Relaxed structures from a DFT study of C on P's site at the coherent twin boundary on (111) in GaP (F-43m); a rotation twin

They can include metastable forms, forms that only their symmetry keeps from distorting, and reference structures, such as a clean host or a free molecule. Many lattices were held, and may come from another functional. Learned potentials proposed many of the starting structures, and made any amorphous part.

A periodic cell with the fault and a point defect at one site (1 C, 144 Ga and 143 P atoms, charge -1), relaxed in r2SCAN:
288
Lattice="11.5961 -6.695 0 0 13.3901 0 0 0 37.8991" pbc="T T T"
Ga 5.802 -3.345 0.009
Ga 9.665 -3.344 0.007
Ga 0.001 0.004 0.006
Ga 3.866 0.004 0.007
Ga 7.732 0.004 0.003
Ga 5.796 3.35 0.009
Ga 1.933 3.351 0.007
Ga 9.665 3.352 0.007
Ga 0.001 6.703 0.009
Ga 3.867 6.699 0.003
Ga 7.732 6.699 0.007
Ga 1.933 10.047 0.007
P 5.806 -3.346 2.374
P 9.666 -3.343 2.371
P 0.001 0.005 2.369
P 3.865 0.004 2.371
P 7.732 0.005 2.365
P 5.792 3.349 2.374
P 1.932 3.352 2.371
P 9.664 3.355 2.371
P 0.001 6.708 2.373
P 3.866 6.701 2.365
P 7.733 6.699 2.371
P 1.934 10.05 2.371
Ga 7.74 -4.462 3.178
Ga 1.932 -1.109 3.171
Ga 5.8 -1.111 3.163
Ga 9.665 -1.109 3.163
Ga 0.001 2.235 3.171
Ga 3.859 2.233 3.178
Ga 7.73 2.237 3.163
Ga 1.933 5.586 3.163
Ga 5.798 5.584 3.163
Ga 9.667 5.586 3.171
Ga 0.001 8.941 3.178
Ga 3.868 8.932 3.163
P 7.748 -4.468 5.544
P 1.931 -1.109 5.533
P 5.801 -1.113 5.523
P 9.665 -1.107 5.523
P 0.001 2.234 5.533
P 3.85 2.228 5.544
P 7.728 2.236 5.523
P 1.933 5.588 5.523
P 5.797 5.582 5.523
P 9.668 5.586 5.533
P 3.869 8.931 5.523
P 0.001 8.951 5.544
Ga 3.866 -2.226 6.317
Ga 7.735 -2.229 6.32
Ga 5.795 1.119 6.32
Ga 9.665 1.126 6.32
Ga 0.001 4.468 6.317
Ga 3.863 4.466 6.32
Ga 7.732 4.469 6.317
Ga 1.933 7.821 6.32
Ga 5.803 7.814 6.32
Ga 9.685 -5.585 6.365
Ga 1.914 1.11 6.365
Ga 0.001 11.187 6.365
P 9.707 -5.601 8.729
P 3.865 -2.228 8.672
P 7.737 -2.23 8.678
P 1.889 1.094 8.729
P 5.794 1.115 8.678
P 9.662 1.125 8.678
P 0 4.466 8.672
P 3.86 4.466 8.678
P 7.732 4.467 8.672
P 1.934 7.82 8.678
P 5.803 7.81 8.678
P 0 11.212 8.729
Ga 9.668 -3.357 9.476
Ga 5.798 -3.344 9.463
Ga 3.853 0.006 9.476
Ga 7.731 0.003 9.471
Ga 1.928 3.339 9.476
Ga 5.798 3.351 9.463
Ga 9.672 3.361 9.477
Ga 0 6.698 9.463
Ga 3.866 6.699 9.471
Ga 7.744 6.701 9.476
Ga 1.925 10.056 9.477
Ga 0 0.003 9.794
P 5.805 -3.351 11.838
P 9.695 -3.412 11.845
C 0 0.001 11.836
P 3.792 0.006 11.845
P 7.73 0.001 11.845
P 1.9 3.283 11.845
P 5.789 3.343 11.838
P 9.703 3.408 11.845
P -0.001 6.705 11.838
P 3.865 6.696 11.845
P 7.802 6.701 11.845
P 1.891 10.104 11.845
Ga 9.932 -5.735 12.511
Ga 1.663 0.961 12.512
Ga 11.595 4.775 12.511
Ga 7.764 -2.26 12.61
Ga 3.861 -2.229 12.603
Ga 5.755 1.101 12.61
Ga 9.67 1.16 12.61
Ga 3.83 4.435 12.61
Ga -0.001 4.46 12.603
Ga 7.733 4.466 12.603
Ga 5.839 7.796 12.61
Ga 1.924 7.855 12.61
P 1.901 1.096 14.918
P 11.595 4.496 14.918
P 9.693 7.791 14.918
P 7.736 -2.238 14.978
P 11.595 -2.241 14.979
P 5.79 1.11 14.978
P 9.663 1.121 14.978
P 3.858 4.457 14.978
P 7.736 4.465 14.979
P 1.931 7.816 14.978
P 5.803 7.805 14.978
P 3.858 11.16 14.979
Ga 3.831 2.21 15.723
Ga 11.595 2.267 15.723
Ga 7.762 8.905 15.723
Ga 11.595 -4.485 15.757
Ga 5.795 -1.125 15.756
Ga 9.668 -1.116 15.756
Ga 7.725 2.234 15.756
Ga 1.925 5.579 15.756
Ga 5.798 5.571 15.756
Ga 9.679 5.587 15.757
Ga 3.869 8.929 15.756
Ga 1.914 12.282 15.757
P 11.594 -4.469 18.132
P 5.798 -1.122 18.131
P 9.663 -1.118 18.131
P 3.853 2.221 18.109
P 7.727 2.227 18.131
P 11.595 2.24 18.11
P 1.93 5.577 18.131
P 5.795 5.573 18.131
P 9.663 5.576 18.132
P 3.866 8.922 18.131
P 7.74 8.916 18.109
P 1.93 12.271 18.133
Ga 9.663 -3.353 18.913
Ga 3.862 -0.005 18.913
Ga 7.729 -0.004 18.916
Ga 11.594 0.007 18.905
Ga 1.93 3.341 18.913
Ga 5.786 3.337 18.905
Ga 9.663 3.345 18.913
Ga 3.864 6.69 18.916
Ga 7.731 6.69 18.913
Ga 11.594 6.691 18.92
Ga 1.93 10.04 18.913
Ga 5.806 10.032 18.905
P 9.661 -3.353 21.288
P 3.864 -0.005 21.288
P 7.729 -0.005 21.291
P 11.595 -0.001 21.283
P 1.932 3.342 21.288
P 5.793 3.34 21.283
P 9.662 3.341 21.289
P 3.864 6.689 21.291
P 7.729 6.69 21.288
P 11.595 6.689 21.294
P 1.931 10.036 21.289
P 5.8 10.035 21.283
Ga 7.729 -2.238 22.077
Ga 11.595 -2.235 22.072
Ga 1.932 1.111 22.078
Ga 5.796 1.11 22.077
Ga 9.662 1.111 22.077
Ga 3.864 4.457 22.077
Ga 7.727 4.456 22.072
Ga 11.595 4.457 22.078
Ga 1.931 7.806 22.077
Ga 5.797 7.805 22.077
Ga 9.661 7.806 22.078
Ga 3.866 11.152 22.072
P -0.001 4.46 24.447
P 7.729 4.458 24.447
P 3.866 11.153 24.447
P 7.729 -2.237 24.45
P 1.932 1.111 24.451
P 5.797 1.112 24.45
P 9.663 1.111 24.451
P 3.865 4.458 24.45
P 1.931 7.806 24.451
P 5.797 7.807 24.45
P 9.662 7.806 24.451
P -0.001 11.153 24.451
Ga 5.797 -1.12 25.239
Ga 9.662 -1.121 25.239
Ga -0.001 2.228 25.238
Ga 3.864 2.227 25.24
Ga 7.73 2.227 25.239
Ga 1.932 5.574 25.239
Ga 5.797 5.575 25.239
Ga 9.661 5.574 25.238
Ga -0.001 8.922 25.24
Ga 3.864 8.922 25.239
Ga 7.73 8.922 25.24
Ga 1.933 12.269 25.238
P 5.797 -1.119 27.609
P 9.663 -1.119 27.61
P -0.001 2.229 27.609
P 3.865 2.229 27.61
P 7.73 2.229 27.61
P 1.932 5.576 27.61
P 5.798 5.576 27.61
P 9.663 5.576 27.609
P -0.001 8.923 27.611
P 3.865 8.924 27.61
P 7.73 8.924 27.61
P 1.932 12.271 27.609
Ga 9.663 -3.35 28.406
Ga 3.865 -0.003 28.406
Ga 7.73 -0.003 28.406
Ga 1.932 3.345 28.406
Ga 5.798 3.345 28.407
Ga 9.663 3.345 28.406
Ga -0.001 6.692 28.407
Ga 3.865 6.692 28.406
Ga 7.73 6.692 28.406
Ga 1.932 10.04 28.406
Ga 5.797 10.04 28.407
Ga -0.001 13.387 28.406
P 5.798 -3.348 30.788
P 9.664 -3.348 30.788
P 0 0 30.788
P 3.865 -0.001 30.788
P 7.731 0 30.788
P 1.933 3.347 30.788
P 5.798 3.347 30.788
P 9.663 3.347 30.788
P 0 6.694 30.788
P 3.865 6.695 30.788
P 7.731 6.694 30.788
P 1.933 10.042 30.788
Ga 7.731 -4.464 31.582
Ga 1.933 -1.116 31.583
Ga 5.798 -1.116 31.583
Ga 9.663 -1.116 31.583
Ga 0 2.232 31.583
Ga 3.865 2.231 31.582
Ga 7.731 2.231 31.583
Ga 1.933 5.579 31.583
Ga 5.798 5.579 31.583
Ga 9.663 5.579 31.583
Ga 0 8.927 31.582
Ga 3.865 8.926 31.583
P 7.732 -4.462 33.948
P 1.934 -1.114 33.949
P 5.799 -1.114 33.949
P 9.664 -1.114 33.949
P 0 2.234 33.949
P 3.866 2.233 33.948
P 7.731 2.234 33.949
P 1.933 5.581 33.949
P 5.798 5.581 33.949
P 9.663 5.581 33.949
P 0 8.929 33.948
P 3.866 8.929 33.949
Ga 9.664 -5.577 34.743
Ga 3.867 -2.23 34.745
Ga 7.732 -2.23 34.743
Ga 1.933 1.118 34.743
Ga 5.798 1.118 34.743
Ga 9.664 1.118 34.743
Ga 0.001 4.466 34.745
Ga 3.866 4.465 34.743
Ga 7.731 4.465 34.745
Ga 1.933 7.813 34.743
Ga 5.799 7.813 34.743
Ga 0.001 11.161 34.743
P 9.664 -5.576 37.109
P 3.868 -2.229 37.112
P 7.733 -2.229 37.108
P 1.933 1.119 37.108
P 5.798 1.119 37.108
P 9.664 1.121 37.108
P 0.001 4.469 37.112
P 3.865 4.466 37.108
P 7.73 4.466 37.112
P 1.934 7.816 37.108
P 5.8 7.814 37.108
P 0.001 11.162 37.109

A periodic cell with the fault and a point defect at one site (1 C, 144 Ga and 143 P atoms, charge -1), relaxed in r2SCAN:
288
Lattice="11.5961 -6.695 0 0 13.3901 0 0 0 37.8991" pbc="T T T"
Ga 9.671 -3.35 0.022
Ga 5.8 -3.346 0.008
Ga 0.003 0.003 0.015
Ga 3.864 0.002 0.013
Ga 7.731 0.001 0.007
Ga 1.933 3.347 0.014
Ga 5.791 3.345 0.022
Ga 9.663 3.349 0.007
Ga 0.001 6.697 0.008
Ga 3.865 6.697 0.007
Ga 7.731 6.695 0.007
Ga 1.933 10.052 0.022
P 9.68 -3.357 2.388
P 5.8 -3.347 2.369
P 0.004 0.002 2.376
P 3.863 0.002 2.375
P 7.732 -0.001 2.368
P 1.934 3.344 2.375
P 5.783 3.339 2.388
P 9.662 3.348 2.368
P 0.002 6.696 2.369
P 3.865 6.697 2.368
P 7.731 6.694 2.368
P 1.933 10.061 2.388
Ga 7.734 -4.464 3.163
Ga 1.934 -1.092 3.208
Ga 5.796 -1.114 3.165
Ga 9.666 -1.117 3.163
Ga 0.021 2.221 3.208
Ga 3.846 2.22 3.208
Ga 7.729 2.231 3.164
Ga 1.934 5.577 3.165
Ga 5.797 5.578 3.163
Ga 9.666 5.581 3.165
Ga 0.001 8.929 3.163
Ga 3.865 8.929 3.163
P 7.732 -4.464 5.523
P 5.788 -1.111 5.522
P 9.665 -1.117 5.523
P 7.729 2.231 5.523
P 1.933 5.567 5.522
P 5.798 5.577 5.523
P 9.675 5.585 5.522
P 0.001 8.927 5.523
P 3.866 8.927 5.523
P 1.933 -1.063 5.573
P 0.047 2.204 5.573
P 3.819 2.204 5.573
Ga 9.677 -5.565 6.315
Ga 11.591 -2.251 6.316
Ga 7.722 -2.227 6.3
Ga 5.785 1.129 6.316
Ga 9.663 1.115 6.311
Ga 3.872 4.444 6.316
Ga 7.741 4.468 6.3
Ga 1.934 7.8 6.3
Ga 5.799 7.81 6.312
Ga 0.02 11.161 6.315
Ga 3.847 11.162 6.316
Ga 1.933 1.115 6.636
P 9.735 -5.589 8.67
P 3.836 -2.167 8.671
P 7.722 -2.229 8.661
C 1.933 1.116 8.668
P 5.726 1.106 8.671
P 9.663 1.114 8.674
P 0.043 4.404 8.671
P 3.822 4.405 8.671
P 7.738 4.466 8.661
P 1.932 7.8 8.661
P 5.798 7.81 8.674
P 0.028 11.223 8.67
Ga 0.268 0.153 9.343
Ga 3.597 0.154 9.344
Ga 1.933 3.037 9.344
Ga 9.668 -3.352 9.425
Ga 5.766 -3.319 9.442
Ga 7.688 0.011 9.442
Ga 5.793 3.344 9.425
Ga 9.695 3.376 9.442
Ga 0.01 6.651 9.442
Ga 3.855 6.652 9.442
Ga 7.773 6.706 9.442
Ga 1.932 10.046 9.425
P 5.789 -3.343 11.824
P 9.659 -3.347 11.813
P 0.034 0.018 11.768
P 3.83 0.018 11.768
P 7.72 0.003 11.824
P 1.932 3.307 11.769
P 5.801 3.348 11.813
P 9.671 3.352 11.824
P 0 6.683 11.824
P 3.864 6.683 11.824
P 7.74 6.698 11.824
P 1.932 10.037 11.813
Ga 9.693 -5.585 12.581
Ga 3.853 -2.206 12.581
Ga 7.729 -2.232 12.602
Ga 1.932 1.114 12.64
Ga 5.767 1.11 12.581
Ga 9.662 1.114 12.6
Ga 0.017 4.438 12.581
Ga 3.846 4.438 12.581
Ga 7.731 4.463 12.602
Ga 1.932 7.808 12.603
Ga 5.797 7.809 12.6
Ga 0.011 11.185 12.581
P 9.671 -5.582 14.962
P 3.862 -2.226 14.962
P 7.729 -2.233 14.975
P 1.932 1.114 15.003
P 5.79 1.113 14.963
P 9.663 1.114 14.973
P 0.004 4.456 14.963
P 3.86 4.456 14.963
P 7.73 4.462 14.975
P 1.932 7.808 14.975
P 5.797 7.809 14.973
P 0.002 11.164 14.962
Ga 11.594 -4.464 15.767
Ga 5.794 -1.115 15.755
Ga 9.668 -1.121 15.752
Ga 3.866 2.231 15.767
Ga 7.725 2.226 15.752
Ga 1.932 5.573 15.756
Ga 5.792 5.575 15.752
Ga 9.666 5.579 15.755
Ga -0.001 8.932 15.752
Ga 3.864 8.931 15.752
Ga 7.736 8.922 15.752
Ga 1.932 12.271 15.767
P 11.594 -4.464 18.14
P 5.797 -1.117 18.131
P 9.665 -1.119 18.129
P 3.867 2.231 18.14
P 7.728 2.229 18.129
P 1.932 5.577 18.132
P 5.796 5.576 18.129
P 9.664 5.578 18.131
P 0 8.927 18.129
P 3.865 8.927 18.129
P 7.732 8.924 18.129
P 1.932 12.27 18.14
Ga 9.662 -3.348 18.924
Ga 3.865 -0.002 18.923
Ga 7.731 -0.002 18.917
Ga 1.932 3.347 18.923
Ga 5.799 3.347 18.923
Ga 9.662 3.345 18.917
Ga 0 6.694 18.917
Ga 3.865 6.694 18.917
Ga 7.73 6.693 18.917
Ga 1.932 10.039 18.923
Ga 5.799 10.04 18.917
Ga -0.001 13.388 18.923
P 5.798 -3.349 21.292
P 9.662 -3.348 21.297
P 3.866 -0.001 21.296
P 7.731 -0.001 21.292
P 1.933 3.347 21.297
P 5.799 3.347 21.296
P 9.663 3.346 21.292
P 0 6.695 21.292
P 3.865 6.695 21.292
P 7.73 6.694 21.292
P 1.933 10.04 21.296
P -0.001 13.389 21.296
Ga 7.729 -2.232 22.084
Ga 1.933 1.115 22.084
Ga 5.799 1.115 22.084
Ga 9.663 1.115 22.082
Ga -0.001 4.463 22.084
Ga 3.866 4.463 22.084
Ga 7.732 4.463 22.084
Ga 1.933 7.809 22.084
Ga 5.798 7.81 22.082
Ga 9.662 7.81 22.084
Ga -0.001 11.156 22.084
Ga 3.866 11.157 22.084
P 9.663 -5.579 24.455
P 3.866 -2.232 24.455
P 7.73 -2.231 24.456
P 1.932 1.116 24.456
P 5.798 1.116 24.456
P 9.664 1.116 24.454
P 0 4.464 24.456
P 3.866 4.464 24.456
P 7.731 4.464 24.456
P 1.932 7.81 24.456
P 5.798 7.811 24.454
P 0 11.158 24.455
Ga 7.731 -4.463 25.246
Ga 1.933 -1.116 25.246
Ga 5.798 -1.115 25.247
Ga 9.662 -1.116 25.246
Ga 0 2.232 25.246
Ga 3.865 2.232 25.246
Ga 7.731 2.232 25.246
Ga 1.933 5.579 25.247
Ga 5.798 5.58 25.246
Ga 9.663 5.579 25.247
Ga 0 8.927 25.246
Ga 3.865 8.926 25.246
P 7.73 -4.462 27.615
P 1.933 -1.114 27.615
P 5.798 -1.114 27.615
P 9.663 -1.114 27.615
P 0 2.233 27.615
P 3.865 2.234 27.615
P 7.731 2.234 27.615
P 1.933 5.581 27.615
P 5.798 5.581 27.615
P 9.663 5.581 27.615
P 0 8.928 27.615
P 3.866 8.929 27.615
Ga 5.798 -3.346 28.413
Ga 9.663 -3.346 28.412
Ga 0 0.002 28.413
Ga 3.865 0.002 28.413
Ga 7.73 0.002 28.413
Ga 1.932 3.35 28.414
Ga 5.798 3.349 28.412
Ga 9.663 3.349 28.413
Ga 0 6.697 28.413
Ga 3.865 6.697 28.413
Ga 7.731 6.697 28.413
Ga 1.933 10.044 28.412
P 5.798 -3.345 30.793
P 9.663 -3.345 30.792
P 0 0.002 30.793
P 3.866 0.002 30.793
P 7.731 0.002 30.793
P 5.798 3.35 30.792
P 1.933 3.351 30.793
P 9.663 3.35 30.793
P 0 6.698 30.793
P 3.865 6.698 30.793
P 7.731 6.697 30.793
P 1.933 10.045 30.792
Ga 7.731 -4.461 31.589
Ga 1.933 -1.114 31.588
Ga 5.799 -1.114 31.591
Ga 9.664 -1.114 31.589
Ga 0 2.235 31.588
Ga 3.866 2.234 31.588
Ga 7.731 2.234 31.589
Ga 1.933 5.583 31.591
Ga 5.798 5.581 31.588
Ga 9.663 5.582 31.591
Ga 0 8.93 31.588
Ga 3.865 8.93 31.588
P 7.732 -4.461 33.953
P 1.933 -1.113 33.952
P 5.8 -1.114 33.956
P 9.664 -1.114 33.953
P 0 2.234 33.952
P 3.865 2.234 33.952
P 7.73 2.234 33.953
P 1.933 5.584 33.956
P 5.797 5.581 33.953
P 9.662 5.581 33.956
P 0 8.93 33.953
P 3.866 8.93 33.953
Ga 9.665 -5.577 34.75
Ga 3.866 -2.229 34.75
Ga 1.933 1.118 34.748
Ga 5.798 1.119 34.75
Ga 9.664 1.118 34.747
Ga 0.001 4.465 34.75
Ga 3.866 4.465 34.75
Ga 5.798 7.813 34.747
Ga 0.001 11.162 34.75
Ga 7.734 -2.231 34.752
Ga 7.728 4.464 34.752
Ga 1.933 7.817 34.751
P 9.666 -5.579 37.114
P 3.866 -2.229 37.114
P 7.737 -2.233 37.117
P 1.933 1.117 37.111
P 5.797 1.117 37.114
P 9.664 1.117 37.11
P 0.002 4.464 37.114
P 3.864 4.464 37.114
P 7.725 4.461 37.117
P 1.933 7.819 37.116
P 5.798 7.813 37.11
P 0 11.162 37.114

A periodic cell with the fault and a point defect at one site (1 C, 144 Ga and 143 P atoms, charge -1), relaxed in r2SCAN:
288
Lattice="11.5961 -6.695 0 0 13.3901 0 0 0 37.8991" pbc="T T T"
Ga 9.663 -3.349 -0.001
Ga 3.865 -0.001 -0.001
Ga 7.73 -0.002 0.001
Ga 1.932 3.346 0
Ga 5.797 3.346 -0.001
Ga 9.662 3.346 0
Ga -0.001 6.694 0.001
Ga 3.865 6.694 0
Ga 7.73 6.693 0
Ga 1.932 10.041 -0.001
Ga 5.798 10.041 0.001
Ga -0.001 13.389 0
P 9.663 -3.352 2.365
P 3.864 -0.004 2.365
P 7.73 -0.006 2.367
P 1.931 3.343 2.365
P 5.796 3.343 2.365
P 9.661 3.343 2.367
P -0.001 6.692 2.367
P 3.864 6.692 2.367
P 7.729 6.689 2.367
P 11.595 6.691 2.366
P 1.931 10.038 2.365
P 5.798 10.038 2.367
Ga 11.595 -4.468 3.162
Ga 5.797 -1.121 3.162
Ga 9.664 -1.121 3.163
Ga 3.864 2.227 3.162
Ga 7.728 2.226 3.163
Ga 11.595 2.229 3.163
Ga 1.931 5.574 3.162
Ga 5.795 5.573 3.163
Ga 9.662 5.575 3.162
Ga 3.864 8.924 3.163
Ga 7.731 8.921 3.163
Ga 1.931 12.269 3.162
P 5.797 -1.123 5.526
P 9.666 -1.125 5.527
P -0.001 2.224 5.526
P 3.864 2.224 5.526
P 7.725 2.223 5.527
P 11.595 2.229 5.528
P 1.931 5.573 5.526
P 5.793 5.57 5.527
P 9.662 5.572 5.526
P 3.864 8.924 5.527
P 7.733 8.917 5.527
P 1.931 12.268 5.526
Ga 7.731 -2.239 6.32
Ga 1.932 1.109 6.321
Ga 5.792 1.106 6.329
Ga 9.662 1.109 6.318
Ga 0.004 4.453 6.329
Ga 3.859 4.454 6.33
Ga 7.729 4.456 6.32
Ga 11.595 4.462 6.33
Ga 1.932 7.806 6.32
Ga 5.797 7.803 6.319
Ga 9.666 7.801 6.33
Ga 3.864 11.157 6.33
P 3.863 -2.228 8.692
P 7.731 -2.24 8.679
P 1.932 1.108 8.68
P 5.786 1.103 8.692
P 9.663 1.108 8.678
P 0.008 4.448 8.692
P 3.855 4.448 8.692
P 7.728 4.455 8.679
P 1.932 7.804 8.679
P 5.797 7.803 8.678
P 9.673 7.799 8.692
P 0.001 11.162 8.692
Ga 9.664 -3.356 9.484
Ga 0.018 0.003 9.522
Ga 3.847 0.003 9.522
Ga 7.728 -0.007 9.478
Ga 1.932 3.319 9.522
Ga 5.796 3.339 9.484
Ga 9.665 3.342 9.478
Ga 0 6.685 9.478
Ga 3.864 6.685 9.478
Ga 7.733 6.688 9.478
Ga 1.932 10.036 9.484
Ga 5.796 10.036 9.479
P 7.729 -0.008 11.849
P 9.663 3.343 11.848
P 0.001 6.689 11.849
P 3.863 6.688 11.849
P 7.732 6.687 11.849
P 5.799 10.037 11.849
P 9.673 -3.359 11.853
P 0.044 0.019 11.897
P 3.82 0.019 11.898
P 1.932 3.289 11.898
P 5.788 3.335 11.853
P 1.932 10.047 11.853
Ga 3.872 -2.22 12.646
Ga 7.74 -2.243 12.634
Ga 5.785 1.094 12.645
Ga 9.663 1.11 12.637
Ga 0.019 4.455 12.646
Ga 3.845 4.454 12.645
Ga 7.722 4.452 12.633
Ga 11.589 4.475 12.645
Ga 1.933 7.815 12.633
Ga 5.798 7.804 12.637
Ga 9.675 7.79 12.645
Ga 1.932 1.11 12.955
P 9.734 -5.576 15
P 3.823 -2.177 15.001
P 7.738 -2.24 14.995
C 1.934 1.112 14.989
P 5.727 1.119 15
P 9.663 1.112 14.999
P 0.029 4.393 15.001
P 3.836 4.394 15
P 7.723 4.455 14.995
P 1.933 7.815 14.995
P 5.798 7.807 14.999
P 0.042 11.212 15
Ga 1.932 -0.81 15.664
Ga 0.268 2.072 15.663
Ga 3.598 2.074 15.663
Ga 7.772 -4.482 15.765
Ga 5.792 -1.116 15.755
Ga 9.697 -1.148 15.764
Ga 7.69 2.214 15.764
Ga 5.765 5.547 15.764
Ga 1.933 5.569 15.755
Ga 9.669 5.579 15.755
Ga 0.007 8.965 15.764
Ga 3.857 8.966 15.764
P 7.737 -4.467 18.134
P 1.933 -1.081 18.072
P 5.792 -1.112 18.133
P 9.67 -1.119 18.134
P 0.03 2.215 18.071
P 3.836 2.215 18.072
P 7.725 2.228 18.134
P 1.933 5.572 18.132
P 5.792 5.575 18.134
P 9.67 5.583 18.133
P 0.001 8.934 18.134
P 3.866 8.934 18.133
Ga 9.696 -3.366 18.878
Ga 5.803 -3.342 18.912
Ga 0.018 0.011 18.911
Ga 3.848 0.011 18.911
Ga 7.729 -0.006 18.912
Ga 1.933 3.328 18.911
Ga 5.765 3.329 18.878
Ga 9.659 3.353 18.912
Ga 0.007 6.697 18.911
Ga 3.859 6.697 18.912
Ga 7.733 6.689 18.912
Ga 1.933 10.081 18.878
P 5.801 -3.343 21.287
P 9.675 -3.349 21.265
P 0.002 0.005 21.287
P 3.865 0.005 21.287
P 7.732 0.003 21.286
P 5.788 3.346 21.264
P 1.933 3.351 21.287
P 9.662 3.352 21.287
P 0.001 6.702 21.286
P 3.865 6.702 21.286
P 7.73 6.698 21.287
P 1.933 10.06 21.265
Ga 9.666 -5.574 22.068
Ga 3.865 -2.225 22.068
Ga 7.741 -2.232 22.061
Ga 1.933 1.121 22.074
Ga 5.796 1.12 22.068
Ga 9.664 1.121 22.071
Ga 0.002 4.467 22.068
Ga 3.865 4.467 22.068
Ga 7.721 4.463 22.061
Ga 1.933 7.827 22.061
Ga 5.798 7.816 22.072
Ga 0.001 11.165 22.068
P 9.664 -5.571 24.443
P 3.866 -2.225 24.444
P 7.735 -2.227 24.439
P 1.933 1.123 24.448
P 5.799 1.124 24.444
P 9.664 1.123 24.446
P 0 4.471 24.444
P 3.867 4.47 24.444
P 7.727 4.468 24.438
P 1.933 7.823 24.439
P 5.799 7.819 24.446
P 0.001 11.165 24.444
Ga 7.732 -4.456 25.232
Ga 1.933 -1.109 25.233
Ga 5.801 -1.109 25.227
Ga 9.664 -1.109 25.232
Ga 0 2.239 25.233
Ga 3.866 2.239 25.233
Ga 7.731 2.239 25.232
Ga 1.933 5.589 25.227
Ga 5.798 5.586 25.232
Ga 9.661 5.585 25.227
Ga 0.001 8.935 25.232
Ga 3.865 8.934 25.232
P 7.731 -4.456 27.604
P 1.933 -1.109 27.605
P 5.799 -1.109 27.601
P 9.664 -1.109 27.604
P 0 2.239 27.605
P 3.866 2.239 27.605
P 7.731 2.239 27.604
P 1.933 5.588 27.601
P 5.798 5.586 27.604
P 9.663 5.586 27.601
P 0.001 8.934 27.605
P 3.865 8.934 27.604
Ga 5.798 -3.34 28.399
Ga 9.663 -3.34 28.4
Ga -0.001 0.006 28.398
Ga 3.866 0.007 28.397
Ga 7.731 0.007 28.398
Ga 1.933 3.356 28.397
Ga 5.798 3.355 28.4
Ga 9.664 3.355 28.398
Ga 0 6.702 28.399
Ga 3.865 6.702 28.398
Ga 7.731 6.702 28.398
Ga 1.933 10.049 28.4
P 5.798 -3.342 30.782
P 9.664 -3.341 30.783
P 0 0.006 30.782
P 3.866 0.006 30.781
P 7.731 0.006 30.782
P 1.933 3.354 30.782
P 5.798 3.353 30.783
P 9.664 3.354 30.782
P 0 6.701 30.782
P 3.865 6.701 30.782
P 7.731 6.701 30.782
P 1.933 10.048 30.783
Ga 7.731 -4.458 31.575
Ga 1.933 -1.11 31.575
Ga 5.798 -1.11 31.575
Ga 9.664 -1.11 31.575
Ga 0 2.238 31.575
Ga 3.865 2.237 31.575
Ga 7.731 2.237 31.575
Ga 1.933 5.585 31.575
Ga 5.798 5.585 31.575
Ga 9.663 5.585 31.575
Ga 0 8.933 31.575
Ga 3.866 8.932 31.575
P 7.73 -4.461 33.944
P 1.933 -1.113 33.943
P 5.798 -1.113 33.943
P 9.663 -1.113 33.944
P 0 2.234 33.944
P 3.865 2.234 33.943
P 7.731 2.234 33.944
P 1.932 5.582 33.944
P 5.798 5.582 33.943
P 9.663 5.582 33.944
P 0 8.929 33.944
P 3.865 8.929 33.944
Ga 9.663 -5.577 34.736
Ga 3.865 -2.229 34.736
Ga 7.731 -2.229 34.736
Ga 1.933 1.118 34.736
Ga 5.798 1.118 34.736
Ga 9.663 1.118 34.737
Ga 0 4.466 34.736
Ga 3.865 4.466 34.736
Ga 7.731 4.466 34.736
Ga 1.932 7.813 34.736
Ga 5.798 7.813 34.737
Ga 0 11.161 34.736
P 3.865 -2.233 37.104
P 7.73 -2.233 37.104
P 1.932 1.115 37.104
P 5.798 1.115 37.104
P 9.663 1.115 37.105
P 0 4.463 37.104
P 3.865 4.463 37.104
P 7.73 4.462 37.104
P 1.932 7.81 37.104
P 5.797 7.81 37.105
P 9.663 7.81 37.105
P -0.001 11.157 37.104
